Relaxed structures: Pnma BaCu2S2(100) on C2221 BaNb2O6(010)

2 cells of BaCu2S2(100) on 1 of BaNb2O6(010), with [010] along [100]; the film is strained by −0.3% and −3.2% in the plane and +1.9% along its normal. The learned potential PET-MAD placed the film on the substrate, for up to three pairs of terminations. DFT then relaxed up to 6 Å on each side of the interface, with the rest of the substrate held and the rest of the film rigid, and the same atoms of each slab alone.

The interface (32 Ba, 40 Cu, 24 Nb, 72 O and 40 S atoms), relaxed in r2SCAN+rVV10:
208
Lattice="7.7481 0 0 0 10.291 0 0 0 56" pbc="T T F"
O 2.145 5.665 6.965
O 5.612 9.771 6.957
O 6.029 2.461 8.124
O 1.72 2.679 8.128
Ba 3.873 7.713 8.134
O 0.125 0.293 8.366
Nb 5.693 0.52 8.379
Nb 2.049 4.622 8.385
O 7.624 4.846 8.365
O 3.744 0.775 8.49
O 4.002 4.357 8.507
Ba 0.001 7.717 8.827
Nb 1.81 0.953 8.882
Nb 5.935 4.185 8.883
O 5.578 6.231 9.53
O 2.163 6.31 9.518
O 5.583 9.124 9.515
O 2.17 9.202 9.53
O 5.97 1.124 10.642
O 1.778 4.018 10.646
O 1.719 1.225 10.702
O 6.029 3.915 10.703
O 7.736 6.285 11.224
O 0.013 9.147 11.227
Nb 2.041 5.707 11.399
Nb 5.865 6.056 11.45
Nb 5.713 9.727 11.397
Nb 1.888 9.38 11.451
O 3.888 5.453 11.697
O 3.862 9.976 11.696
Ba 3.875 2.573 11.791
O 2.237 7.697 12.192
O 5.515 7.737 12.193
Ba 0.002 2.572 12.28
O 1.502 0 13.166
O 6.291 0 13.166
O 1.457 5.146 13.166
O 6.247 5.146 13.166
O 2.228 2.57 14.135
O 5.52 2.576 14.135
Ba 0 7.718 14.052
O 3.87 0.347 14.624
O 3.878 4.798 14.624
Ba 3.874 7.718 14.734
Nb 5.663 0.748 14.86
Nb 1.812 0.793 14.915
Nb 2.086 4.397 14.86
Nb 5.936 4.353 14.915
O 0.008 1.198 15.122
O 7.74 3.948 15.122
O 1.688 6.265 15.624
O 6.06 9.172 15.624
O 6.064 6.263 15.653
O 1.685 9.174 15.653
O 2.186 1.119 16.827
O 5.559 1.117 16.798
O 2.19 4.028 16.798
O 5.562 4.026 16.827
O 3.866 6.343 17.329
O 3.882 9.093 17.329
Nb 2.062 5.938 17.536
Nb 5.686 9.498 17.536
Nb 5.96 5.894 17.591
Nb 1.788 9.543 17.591
Ba 0 2.573 17.717
O 0.004 5.493 17.827
O 7.744 9.944 17.827
O 1.646 7.715 18.316
O 6.102 7.721 18.316
Ba 3.874 2.573 18.399
O 2.417 0 19.285
O 5.376 0 19.285
O 2.373 5.146 19.285
O 5.331 5.146 19.285
Ba 3.848 7.768 20.059
O 6.128 2.531 20.277
O 1.634 2.599 20.272
O 7.733 4.823 20.745
O 0.02 0.312 20.791
Ba 0 7.722 20.773
Nb 5.965 4.28 20.914
Nb 1.797 0.857 20.963
Nb 5.688 0.612 21.127
Nb 2.071 4.505 21.091
O 3.863 3.984 21.241
O 3.897 1.142 21.254
O 5.445 6.385 21.625
O 2.274 9.108 21.745
O 2.105 6.297 21.755
O 5.641 9.158 21.842
O 1.752 1.09 22.91
O 6.008 4.148 22.883
O 6.069 1.117 23.044
O 1.663 4.055 22.979
Nb 5.512 6.031 23.409
Nb 2.191 9.474 23.548
O 7.564 6.226 23.587
Ba 3.886 2.623 23.801
O 0.175 9.394 23.807
Nb 1.692 5.888 23.878
O 3.815 5.518 24.004
Nb 6.038 9.645 24.025
O 3.883 10.019 24.169
O 2.191 7.726 24.301
O 5.571 7.748 24.329
Ba 0.034 2.649 24.474
O 1.318 5.192 25.511
O 6.293 0.006 25.709
S 5.636 3.676 26.366
Ba 6.839 6.461 26.485
S 2.252 2.034 26.582
Ba 4.535 0.378 27.584
Ba 2.878 5.049 27.56
Ba 0.44 10.287 27.714
S 4.629 7.519 28.329
Cu 6.326 3.564 28.507
S 0.813 7.44 28.574
Cu 2.389 2.33 29.038
Cu 2.761 8.294 29.314
Cu 6.494 8.087 29.513
S 0.528 3.586 29.63
S 4.403 3.513 29.775
S 6.421 0.129 30.149
S 2.568 0.183 30.092
Cu 0.648 5.819 30.3
Cu 4.566 5.926 30.291
Cu 0.571 1.417 30.697
Cu 4.51 1.376 30.737
S 2.607 6.569 31.403
S 6.471 6.564 31.425
Ba 0.664 8.808 32.142
Ba 6.423 3.661 32.222
Ba 4.52 8.813 32.188
Ba 2.541 3.683 32.277
S 0.63 1.442 33.103
S 4.504 1.442 33.103
Cu 2.568 6.487 33.813
Cu 6.442 6.487 33.813
Cu 2.566 0.639 34.083
Cu 6.44 0.639 34.083
S 0.63 5.253 34.41
S 4.504 5.253 34.41
S 2.564 8.698 34.771
S 6.438 8.698 34.771
Cu 0.628 3.023 35.099
Cu 4.502 3.023 35.099
Cu 0.628 7.464 35.368
Cu 4.502 7.464 35.368
S 2.565 2.219 36.074
S 6.439 2.219 36.074
Ba 0.629 10.289 36.861
Ba 4.503 10.289 36.861
Ba 2.567 5.146 37.002
Ba 6.441 5.146 37.002
S 0.628 7.365 37.788
S 4.502 7.365 37.788
Cu 2.564 2.317 38.492
Cu 6.438 2.317 38.492
Cu 2.566 8.17 38.764
Cu 6.44 8.17 38.764
S 0.628 3.554 39.093
S 4.502 3.554 39.093
S 2.567 0.11 39.451
S 6.442 0.11 39.451
Cu 0.629 5.787 39.781
Cu 4.503 5.787 39.781
Cu 0.63 1.34 40.051
Cu 4.504 1.34 40.051
S 2.566 6.589 40.759
S 6.44 6.589 40.759
Ba 0.628 8.809 41.551
Ba 4.502 8.809 41.551
Ba 2.565 3.661 41.678
Ba 6.439 3.661 41.678
S 0.63 1.442 42.47
S 4.504 1.442 42.47
Cu 2.568 6.487 43.18
Cu 6.442 6.487 43.18
Cu 2.566 0.639 43.45
Cu 6.44 0.639 43.45
S 0.63 5.253 43.777
S 4.504 5.253 43.777
S 2.564 8.698 44.138
S 6.438 8.698 44.138
Cu 0.627 2.996 44.434
Cu 4.501 2.996 44.434
Cu 0.628 7.476 44.661
Cu 4.502 7.476 44.661
S 2.564 2.239 45.4
S 6.438 2.239 45.4
Ba 0.627 0.042 46.201
Ba 4.501 0.042 46.201
Ba 2.564 5.131 46.288
Ba 6.438 5.131 46.288
S 0.629 7.428 47.373
S 4.504 7.428 47.373
Cu 2.565 2.394 47.85
Cu 6.439 2.394 47.85
Cu 2.569 8.366 48.08
Cu 6.443 8.366 48.08
S 0.63 3.569 48.49
S 4.504 3.569 48.49
Cu 0.623 5.711 48.693
Cu 4.497 5.711 48.693
S 2.566 0.185 48.847
S 6.44 0.185 48.847
Cu 0.629 1.294 49.073
Cu 4.503 1.294 49.073

The strained slab of Pnma BaCu2S2(100) alone (20 Ba, 40 Cu and 40 S atoms), relaxed in r2SCAN+rVV10:
100
Lattice="7.7481 0 0 0 10.291 0 0 0 35.84" pbc="T T F"
S 2.553 2.147 6.79
S 6.426 2.147 6.789
Ba 0.616 0.06 7.509
Ba 4.49 0.06 7.51
Ba 2.555 4.954 7.728
Ba 6.429 4.955 7.727
S 0.618 7.292 8.291
S 4.492 7.292 8.292
Cu 2.551 2.176 9.111
Cu 6.427 2.176 9.111
Cu 2.554 8.06 9.331
Cu 6.429 8.06 9.332
S 4.492 3.549 9.781
S 0.617 3.55 9.781
S 2.555 0.027 10.088
S 6.429 0.027 10.088
Cu 0.618 5.891 10.33
Cu 4.492 5.889 10.331
Cu 0.617 1.341 10.684
Cu 4.492 1.341 10.684
S 2.555 6.562 11.384
S 6.429 6.562 11.383
Ba 0.618 8.791 12.177
Ba 4.492 8.791 12.177
Ba 2.556 3.659 12.303
Ba 6.43 3.659 12.304
S 0.62 1.421 13.086
S 4.494 1.421 13.086
Cu 2.557 6.465 13.796
Cu 6.431 6.465 13.796
Cu 2.555 0.618 14.066
Cu 6.429 0.618 14.066
S 0.619 5.231 14.392
S 4.493 5.231 14.392
S 2.554 8.676 14.753
S 6.428 8.676 14.753
Cu 0.618 3.001 15.081
Cu 4.492 3.001 15.081
Cu 0.617 7.442 15.35
Cu 4.492 7.442 15.35
S 2.554 2.197 16.057
S 6.429 2.197 16.057
Ba 0.619 10.267 16.843
Ba 4.493 10.267 16.843
Ba 2.557 5.124 16.984
Ba 6.431 5.124 16.984
S 0.617 7.344 17.771
S 4.491 7.344 17.771
Cu 2.554 2.296 18.475
Cu 6.428 2.296 18.475
Cu 2.556 8.148 18.747
Cu 6.43 8.148 18.747
S 0.618 3.532 19.076
S 4.492 3.532 19.076
S 2.557 0.088 19.433
S 6.431 0.088 19.433
Cu 0.618 5.765 19.763
Cu 4.492 5.765 19.763
Cu 0.62 1.319 20.033
Cu 4.494 1.319 20.033
S 2.556 6.568 20.741
S 6.43 6.568 20.741
Ba 0.618 8.787 21.533
Ba 4.492 8.787 21.533
Ba 2.555 3.639 21.661
Ba 6.429 3.639 21.661
S 0.62 1.421 22.453
S 4.494 1.421 22.453
Cu 2.557 6.465 23.162
Cu 6.431 6.465 23.162
Cu 2.555 0.618 23.432
Cu 6.429 0.618 23.432
S 0.619 5.231 23.759
S 4.493 5.231 23.759
S 2.554 8.676 24.12
S 6.428 8.676 24.12
Cu 0.616 2.974 24.417
Cu 4.49 2.974 24.417
Cu 0.618 7.454 24.643
Cu 4.492 7.454 24.643
S 2.554 2.217 25.382
S 6.428 2.217 25.382
Ba 0.616 0.021 26.184
Ba 4.49 0.021 26.184
Ba 2.554 5.109 26.27
Ba 6.428 5.109 26.27
S 0.619 7.406 27.355
S 4.493 7.406 27.355
Cu 2.555 2.372 27.832
Cu 6.429 2.372 27.832
Cu 2.559 8.344 28.063
Cu 6.433 8.344 28.063
S 0.619 3.548 28.472
S 4.494 3.548 28.472
Cu 0.613 5.69 28.675
Cu 4.487 5.69 28.675
S 2.556 0.164 28.83
S 6.43 0.164 28.83
Cu 0.618 1.272 29.055
Cu 4.492 1.272 29.055

The interface (32 Ba, 40 Cu, 24 Nb, 72 O and 40 S atoms), relaxed in r2SCAN+rVV10:
208
Lattice="7.7481 0 0 0 10.291 0 0 0 56" pbc="T T F"
O 2.145 5.665 6.99
O 5.612 9.771 6.982
O 6.029 2.461 8.149
O 1.72 2.679 8.153
Ba 3.873 7.713 8.159
O 0.125 0.293 8.391
Nb 5.693 0.52 8.404
Nb 2.049 4.622 8.41
O 7.624 4.846 8.39
O 3.744 0.775 8.515
O 4.002 4.357 8.532
Nb 1.81 0.953 8.907
Nb 5.935 4.185 8.908
Ba 0.001 7.717 8.852
O 2.163 6.31 9.543
O 5.583 9.124 9.54
O 5.578 6.231 9.554
O 2.17 9.202 9.555
O 5.97 1.124 10.667
O 1.719 1.225 10.727
O 6.029 3.915 10.727
O 1.778 4.018 10.671
O 7.736 6.285 11.248
O 0.013 9.147 11.251
Nb 2.041 5.707 11.424
Nb 5.713 9.727 11.422
Nb 5.865 6.056 11.474
Nb 1.888 9.38 11.476
O 3.888 5.453 11.722
O 3.862 9.976 11.721
Ba 3.875 2.573 11.815
O 2.237 7.697 12.216
O 5.515 7.737 12.218
Ba 0.002 2.572 12.305
O 1.502 0 13.191
O 6.291 0 13.191
O 1.457 5.146 13.191
O 6.247 5.146 13.191
Ba 0 7.718 14.077
O 2.228 2.57 14.16
O 5.52 2.576 14.16
O 3.87 0.347 14.649
O 3.878 4.798 14.649
Ba 3.874 7.718 14.759
Nb 5.663 0.748 14.884
Nb 1.812 0.793 14.94
Nb 2.086 4.397 14.884
Nb 5.936 4.353 14.94
O 0.008 1.198 15.146
O 7.74 3.948 15.146
O 1.688 6.265 15.649
O 6.06 9.172 15.649
O 6.064 6.263 15.678
O 1.685 9.174 15.678
O 5.559 1.117 16.823
O 2.19 4.028 16.823
O 2.186 1.119 16.852
O 5.562 4.026 16.852
O 3.866 6.343 17.354
O 3.882 9.093 17.354
Nb 2.062 5.938 17.561
Nb 5.96 5.894 17.616
Nb 1.788 9.543 17.616
Nb 5.686 9.498 17.561
Ba 0 2.573 17.742
O 0.004 5.493 17.852
O 7.744 9.944 17.852
O 1.646 7.715 18.341
O 6.102 7.721 18.341
Ba 3.874 2.573 18.424
O 2.417 0 19.31
O 5.376 0 19.31
O 2.373 5.146 19.31
O 5.331 5.146 19.31
Ba 3.804 7.877 20.206
O 1.65 2.603 20.298
O 6.092 2.6 20.279
O 0.008 0.353 20.697
O 7.73 4.832 20.792
Ba 0.019 7.75 20.79
Nb 1.772 0.806 21.008
Nb 5.945 4.323 20.973
Nb 5.697 0.657 21.136
Nb 2.046 4.452 21.069
O 3.875 1.143 21.293
O 3.868 4.007 21.283
O 5.507 6.487 21.649
O 2.134 6.278 21.779
O 2.054 9.202 21.861
O 5.685 9.27 21.989
O 6.254 1.32 22.853
O 1.676 1.202 22.955
O 1.699 4.032 22.977
O 6.002 4.255 22.981
Nb 5.752 6.237 23.442
O 7.615 6.377 23.527
Ba 3.927 2.632 23.702
Nb 1.987 5.83 23.836
Nb 1.984 9.667 23.769
O 3.868 9.959 23.941
O 0.014 9.607 24.133
Nb 5.851 10.023 24.145
O 3.909 5.619 24.161
O 2.103 7.757 24.296
O 5.575 7.864 24.455
Ba 0.071 2.711 24.672
O 5.631 1.261 25.165
O 1.284 5.153 25.359
S 2.086 0.171 26.203
Ba 0.129 7.597 26.162
Ba 3.84 7.71 26.412
Cu 4.153 0.772 26.98
S 5.984 9.679 27.119
Cu 0.176 0.513 27.311
Cu 4.016 4.633 27.934
Cu 0.179 4.667 27.862
S 5.957 5.81 27.923
S 2.092 5.853 28.24
S 0.153 2.467 28.403
S 4.027 2.448 28.462
Cu 5.978 8.004 28.811
Cu 2.079 3.524 29.138
Cu 5.975 3.53 29.113
Cu 2.078 7.886 29.224
S 4.039 8.692 29.843
S 0.148 8.718 29.851
Ba 5.961 0.699 30.419
Ba 2.106 0.7 30.492
Ba 0.127 5.801 30.832
Ba 4.058 5.797 30.849
S 2.092 3.582 31.539
S 5.972 3.559 31.527
Cu 0.161 8.643 32.222
Cu 4.035 8.643 32.222
Cu 0.159 2.795 32.492
Cu 4.033 2.795 32.492
S 2.097 7.409 32.819
S 5.971 7.409 32.819
S 0.157 0.563 33.18
S 4.031 0.563 33.18
Cu 2.095 5.178 33.508
Cu 5.969 5.178 33.508
Cu 2.095 9.62 33.777
Cu 5.969 9.62 33.777
S 0.158 4.375 34.483
S 4.032 4.375 34.483
Ba 2.096 2.154 35.27
Ba 5.971 2.154 35.27
Ba 0.16 7.301 35.411
Ba 4.034 7.301 35.411
S 2.095 9.521 36.197
S 5.969 9.521 36.197
Cu 0.157 4.473 36.902
Cu 4.031 4.473 36.902
Cu 0.159 0.035 37.173
Cu 4.033 0.035 37.173
S 2.095 5.709 37.502
S 5.969 5.709 37.502
S 0.161 2.265 37.86
S 4.035 2.265 37.86
Cu 2.096 7.943 38.19
Cu 5.97 7.943 38.19
Cu 2.097 3.496 38.46
Cu 5.971 3.496 38.46
S 0.159 8.745 39.168
S 4.033 8.745 39.168
Ba 2.095 0.673 39.96
Ba 5.969 0.673 39.96
Ba 0.158 5.817 40.087
Ba 4.032 5.817 40.087
S 2.097 3.598 40.879
S 5.971 3.598 40.879
Cu 0.161 8.643 41.589
Cu 4.035 8.643 41.589
Cu 0.159 2.795 41.859
Cu 4.033 2.795 41.859
S 2.097 7.409 42.186
S 5.971 7.409 42.186
S 0.157 0.563 42.547
S 4.031 0.563 42.547
Cu 2.095 5.178 42.875
Cu 5.969 5.178 42.875
Cu 2.095 9.62 43.144
Cu 5.969 9.62 43.144
S 0.158 4.36 43.807
S 4.032 4.36 43.807
Ba 2.095 2.148 44.544
Ba 5.969 2.148 44.544
Ba 0.158 7.281 44.86
Ba 4.032 7.281 44.86
S 2.094 9.566 45.487
S 5.968 9.566 45.487
Cu 0.157 4.506 46.171
Cu 4.031 4.506 46.171
Cu 0.157 10.125 46.546
Cu 4.031 10.125 46.546
S 2.095 5.565 46.83
S 5.969 5.565 46.83
S 0.158 2.152 47.39
S 4.032 2.152 47.39
Cu 2.095 3.395 47.444
Cu 5.97 3.395 47.444
Cu 2.095 7.439 48.024
Cu 5.969 7.439 48.024
S 0.158 8.494 48.471
S 4.032 8.494 48.471
Ba 2.094 0.342 48.987
Ba 5.968 0.342 48.987

The strained slab of Pnma BaCu2S2(100) alone (20 Ba, 40 Cu and 40 S atoms), relaxed in r2SCAN+rVV10:
100
Lattice="7.7481 0 0 0 10.291 0 0 0 35.84" pbc="T T F"
Ba 0.186 7.656 6.62
Ba 4.059 7.656 6.62
S 2.123 9.791 7.137
S 5.997 9.791 7.137
Cu 0.186 0.53 7.564
Cu 4.06 0.53 7.564
Cu 0.185 4.588 8.165
Cu 4.06 4.588 8.165
S 2.123 5.812 8.201
S 5.997 5.813 8.201
S 0.186 2.415 8.747
S 4.06 2.415 8.747
Cu 2.123 8.066 9.062
Cu 5.997 8.068 9.06
Cu 2.123 3.484 9.402
Cu 5.997 3.482 9.402
S 0.186 8.656 10.094
S 4.06 8.656 10.094
Ba 2.123 0.669 10.726
Ba 5.997 0.668 10.727
Ba 0.186 5.804 11.063
Ba 4.06 5.804 11.063
S 2.123 3.578 11.786
S 5.997 3.577 11.786
Cu 0.188 8.63 12.463
Cu 4.062 8.63 12.463
Cu 0.186 2.783 12.733
Cu 4.06 2.783 12.733
S 2.124 7.396 13.06
S 5.998 7.396 13.06
S 0.184 0.55 13.421
S 4.059 0.55 13.421
Cu 2.122 5.166 13.749
Cu 5.996 5.166 13.749
Cu 2.122 9.607 14.018
Cu 5.996 9.607 14.018
S 0.185 4.362 14.724
S 4.059 4.362 14.724
Ba 2.124 2.141 15.511
Ba 5.998 2.141 15.511
Ba 0.187 7.289 15.652
Ba 4.061 7.289 15.652
S 2.122 9.508 16.438
S 5.996 9.508 16.438
Cu 0.184 4.46 17.142
Cu 4.058 4.46 17.142
Cu 0.186 0.022 17.414
Cu 4.06 0.022 17.414
S 2.122 5.697 17.743
S 5.996 5.697 17.743
S 0.188 2.253 18.101
S 4.062 2.253 18.101
Cu 2.123 7.93 18.431
Cu 5.997 7.93 18.431
Cu 2.124 3.483 18.701
Cu 5.998 3.483 18.701
S 0.186 8.732 19.409
S 4.06 8.732 19.409
Ba 2.123 0.661 20.201
Ba 5.997 0.661 20.201
Ba 0.185 5.804 20.328
Ba 4.059 5.804 20.328
S 2.125 3.585 21.12
S 5.999 3.585 21.12
Cu 0.188 8.63 21.83
Cu 4.062 8.63 21.83
Cu 0.186 2.783 22.1
Cu 4.06 2.783 22.1
S 2.124 7.396 22.427
S 5.998 7.396 22.427
S 0.184 0.55 22.788
S 4.059 0.55 22.788
Cu 2.122 5.166 23.116
Cu 5.996 5.166 23.116
Cu 2.122 9.607 23.384
Cu 5.996 9.607 23.384
S 0.186 4.347 24.048
S 4.06 4.347 24.048
Ba 2.123 2.135 24.785
Ba 5.997 2.135 24.785
Ba 0.185 7.268 25.101
Ba 4.059 7.268 25.101
S 2.121 9.554 25.727
S 5.995 9.554 25.727
Cu 0.184 4.494 26.411
Cu 4.058 4.494 26.411
Cu 0.184 10.112 26.787
Cu 4.058 10.112 26.787
S 2.123 5.553 27.07
S 5.997 5.553 27.07
S 0.186 2.14 27.631
S 4.06 2.14 27.631
Cu 2.123 3.382 27.685
Cu 5.997 3.382 27.685
Cu 2.123 7.427 28.265
Cu 5.997 7.427 28.265
S 0.186 8.482 28.712
S 4.06 8.482 28.712
Ba 2.121 0.329 29.228
Ba 5.995 0.329 29.228

The interface (32 Ba, 40 Cu, 24 Nb, 72 O and 40 S atoms), relaxed in r2SCAN+rVV10:
208
Lattice="7.7481 0 0 0 10.291 0 0 0 56" pbc="T T F"
O 2.145 5.665 7.11
O 5.612 9.771 7.102
O 6.029 2.461 8.269
O 1.72 2.679 8.273
Ba 3.873 7.713 8.279
O 0.125 0.293 8.511
Nb 5.693 0.52 8.524
Nb 2.049 4.622 8.53
O 7.624 4.846 8.51
O 3.744 0.775 8.635
O 4.002 4.357 8.652
Nb 1.81 0.953 9.027
Nb 5.935 4.185 9.028
Ba 0.001 7.717 8.972
O 5.578 6.231 9.675
O 2.163 6.31 9.663
O 5.583 9.124 9.66
O 2.17 9.202 9.675
O 5.97 1.124 10.787
O 1.719 1.225 10.847
O 6.029 3.915 10.847
O 1.778 4.018 10.791
O 7.736 6.285 11.368
O 0.013 9.147 11.371
Nb 2.041 5.707 11.544
Nb 5.713 9.727 11.542
Nb 5.865 6.056 11.594
Nb 1.888 9.38 11.596
O 3.888 5.453 11.842
O 3.862 9.976 11.841
Ba 3.875 2.573 11.935
O 2.237 7.697 12.336
O 5.515 7.737 12.338
Ba 0.002 2.572 12.425
O 1.502 0 13.311
O 6.291 0 13.311
O 1.457 5.146 13.311
O 6.247 5.146 13.311
Ba 0 7.718 14.197
O 2.228 2.57 14.28
O 5.52 2.576 14.28
O 3.87 0.347 14.769
O 3.878 4.798 14.769
Ba 3.874 7.718 14.879
Nb 5.663 0.748 15.005
Nb 2.086 4.397 15.005
Nb 1.812 0.793 15.06
Nb 5.936 4.353 15.06
O 0.008 1.198 15.266
O 7.74 3.948 15.266
O 1.688 6.265 15.769
O 6.064 6.263 15.798
O 1.685 9.174 15.798
O 6.06 9.172 15.769
O 5.559 1.117 16.943
O 2.19 4.028 16.943
O 2.186 1.119 16.972
O 5.562 4.026 16.972
O 3.866 6.343 17.474
O 3.882 9.093 17.474
Nb 2.062 5.938 17.681
Nb 5.96 5.894 17.736
Nb 1.788 9.543 17.736
Nb 5.686 9.498 17.681
Ba 0 2.573 17.862
O 0.004 5.493 17.972
O 7.744 9.944 17.972
Ba 3.874 2.573 18.544
O 1.646 7.715 18.461
O 6.102 7.721 18.461
O 2.417 0 19.43
O 5.376 0 19.43
O 2.373 5.146 19.43
O 5.331 5.146 19.43
Ba 3.841 7.76 20.248
O 1.617 2.582 20.35
O 6.109 2.55 20.459
O 7.747 0.319 20.938
O 7.714 4.803 20.89
Ba 7.726 7.686 20.904
Nb 1.77 0.841 21.106
Nb 5.934 4.313 21.115
Nb 2.054 4.418 21.199
Nb 5.653 0.666 21.26
O 3.864 1.155 21.376
O 3.864 3.936 21.374
O 5.392 6.355 21.812
O 2.142 6.26 21.865
O 2.239 9.153 21.907
O 5.609 9.214 22.028
O 1.741 1.149 23.041
O 1.707 3.99 23.04
O 6.038 4.182 23.095
O 5.998 1.188 23.162
O 7.563 6.526 23.353
Nb 5.785 6.167 23.608
Nb 2.097 9.51 23.727
Nb 1.948 5.904 23.897
Ba 3.896 2.672 23.994
O 0.135 9.514 24.006
Nb 5.987 9.695 24.147
O 3.812 5.464 24.275
O 2.191 7.759 24.355
O 5.413 7.87 24.399
O 3.711 10.104 24.547
Ba 0.043 2.658 24.624
O 0.897 5.227 25.167
O 6.141 0.31 25.749
Cu 3.846 5.133 26.454
Cu 7.271 5.337 26.504
Cu 3.776 9.461 26.556
S 5.715 3.762 26.737
Cu 7.319 9.395 26.797
S 2.061 3.604 27.033
S 3.73 7.296 27.324
S 7.648 7.317 27.449
Cu 5.764 1.565 27.471
Cu 1.925 1.467 27.723
Cu 1.841 5.941 27.805
Cu 5.584 6.149 27.996
S 3.887 0.648 28.345
S 7.706 0.729 28.469
Ba 7.688 3.67 29.406
Ba 1.889 8.754 29.361
Ba 3.87 3.611 29.48
Ba 5.727 8.802 29.476
S 1.888 5.828 30.297
S 5.753 5.865 30.33
Cu 7.706 0.812 30.99
Cu 3.814 0.808 31.105
Cu 3.803 6.589 31.304
Cu 7.713 6.599 31.291
S 1.884 2.03 31.59
S 5.758 2.03 31.59
S 3.824 8.877 31.948
S 7.698 8.877 31.948
Cu 1.885 4.263 32.278
Cu 5.759 4.263 32.278
Cu 1.886 10.108 32.548
Cu 5.76 10.108 32.548
S 3.822 5.066 33.256
S 7.696 5.066 33.256
Ba 1.884 7.285 34.048
Ba 5.758 7.285 34.048
Ba 3.821 2.138 34.175
Ba 7.695 2.138 34.175
S 1.887 10.21 34.967
S 5.761 10.21 34.967
Cu 3.824 4.964 35.677
Cu 7.698 4.964 35.677
Cu 3.822 9.407 35.947
Cu 7.696 9.407 35.947
S 1.886 3.73 36.274
S 5.76 3.73 36.274
S 3.82 7.174 36.635
S 7.694 7.174 36.635
Cu 1.884 1.499 36.963
Cu 5.758 1.499 36.963
Cu 1.884 5.941 37.232
Cu 5.758 5.941 37.232
S 3.821 0.695 37.938
S 7.695 0.695 37.938
Ba 1.885 8.766 38.725
Ba 5.76 8.766 38.725
Ba 3.823 3.622 38.866
Ba 7.697 3.622 38.866
S 1.884 5.842 39.652
S 5.758 5.842 39.652
Cu 3.82 0.794 40.356
Cu 7.694 0.794 40.356
Cu 3.822 6.646 40.628
Cu 7.696 6.646 40.628
S 1.884 2.03 40.957
S 5.758 2.03 40.957
S 3.824 8.877 41.315
S 7.698 8.877 41.315
Cu 1.885 4.263 41.645
Cu 5.759 4.263 41.645
Cu 1.886 10.108 41.914
Cu 5.76 10.108 41.914
S 3.822 5.066 42.623
S 7.696 5.066 42.623
Ba 1.884 7.285 43.414
Ba 5.758 7.285 43.414
Ba 3.821 2.138 43.545
Ba 7.695 2.138 43.545
S 1.885 10.212 44.311
S 5.759 10.212 44.311
Cu 3.82 4.948 44.999
Cu 7.694 4.948 44.999
Cu 3.821 9.491 45.314
Cu 7.695 9.491 45.314
S 1.886 3.687 45.63
S 5.76 3.687 45.63
S 3.82 7.179 45.917
S 7.694 7.179 45.917
Cu 1.882 1.438 46.38
Cu 5.756 1.438 46.38
Cu 1.876 5.862 46.614
Cu 5.75 5.862 46.614
S 3.82 0.647 47.383
S 7.694 0.647 47.383
Ba 1.883 8.621 47.967
Ba 5.757 8.621 47.967
Ba 3.818 3.721 48.21
Ba 7.692 3.721 48.21
S 1.88 5.809 48.933
S 5.754 5.809 48.933

The strained slab of Pnma BaCu2S2(100) alone (20 Ba, 40 Cu and 40 S atoms), relaxed in r2SCAN+rVV10:
100
Lattice="7.7481 0 0 0 10.291 0 0 0 35.84" pbc="T T F"
Cu 3.862 4.833 6.719
Cu 7.698 4.84 6.719
S 1.905 3.803 6.995
S 5.781 3.771 7.018
Cu 3.943 9.359 7.16
Cu 7.62 9.358 7.159
Cu 1.908 6.225 7.286
S 3.915 7.209 7.324
S 7.649 7.208 7.325
Cu 5.782 1.635 7.795
Cu 1.908 1.664 7.762
Cu 5.779 5.967 8.002
S 3.83 0.771 8.503
S 7.733 0.771 8.502
Ba 1.908 8.658 9.514
Ba 3.82 3.705 9.627
Ba 7.743 3.705 9.626
Ba 5.782 8.76 9.593
S 5.782 5.874 10.464
S 1.908 5.853 10.597
Cu 3.837 0.815 11.23
Cu 7.725 0.815 11.231
Cu 3.865 6.623 11.475
Cu 7.699 6.622 11.475
S 1.907 2.04 11.749
S 5.781 2.04 11.749
S 3.847 8.887 12.107
S 7.721 8.887 12.107
Cu 1.908 4.274 12.437
Cu 5.782 4.274 12.437
Cu 1.909 10.118 12.707
Cu 5.783 10.118 12.707
S 3.845 5.076 13.415
S 7.719 5.076 13.415
Ba 1.907 7.295 14.207
Ba 5.781 7.295 14.207
Ba 3.844 2.148 14.334
Ba 7.718 2.148 14.334
S 1.909 10.22 15.126
S 5.783 10.22 15.126
Cu 3.847 4.974 15.836
Cu 7.721 4.974 15.836
Cu 3.845 9.417 16.106
Cu 7.719 9.417 16.106
S 1.909 3.74 16.433
S 5.783 3.74 16.433
S 3.843 7.184 16.794
S 7.717 7.184 16.794
Cu 1.907 1.509 17.122
Cu 5.781 1.509 17.122
Cu 1.907 5.951 17.391
Cu 5.781 5.951 17.391
S 3.844 0.706 18.097
S 7.718 0.706 18.097
Ba 1.908 8.776 18.884
Ba 5.782 8.776 18.884
Ba 3.846 3.632 19.025
Ba 7.72 3.632 19.025
S 1.907 5.852 19.811
S 5.781 5.852 19.811
Cu 3.843 0.804 20.516
Cu 7.717 0.804 20.516
Cu 3.845 6.657 20.787
Cu 7.719 6.657 20.787
S 1.907 2.04 21.116
S 5.781 2.04 21.116
S 3.847 8.887 21.474
S 7.721 8.887 21.474
Cu 1.908 4.274 21.804
Cu 5.782 4.274 21.804
Cu 1.909 10.118 22.074
Cu 5.783 10.118 22.074
S 3.845 5.076 22.782
S 7.719 5.076 22.782
Ba 1.907 7.295 23.574
Ba 5.781 7.295 23.574
Ba 3.844 2.149 23.704
Ba 7.718 2.149 23.704
S 1.908 10.222 24.47
S 5.782 10.222 24.47
Cu 3.843 4.958 25.158
Cu 7.717 4.958 25.158
Cu 3.844 9.501 25.474
Cu 7.718 9.501 25.474
S 1.909 3.697 25.789
S 5.783 3.697 25.789
S 3.843 7.189 26.076
S 7.717 7.189 26.076
Cu 1.905 1.448 26.539
Cu 5.779 1.448 26.539
Cu 1.899 5.872 26.774
Cu 5.773 5.872 26.774
S 3.842 0.657 27.542
S 7.717 0.657 27.542
Ba 1.905 8.631 28.126
Ba 5.779 8.631 28.126
Ba 3.841 3.732 28.369
Ba 7.715 3.732 28.369
S 1.903 5.819 29.092
S 5.777 5.819 29.092
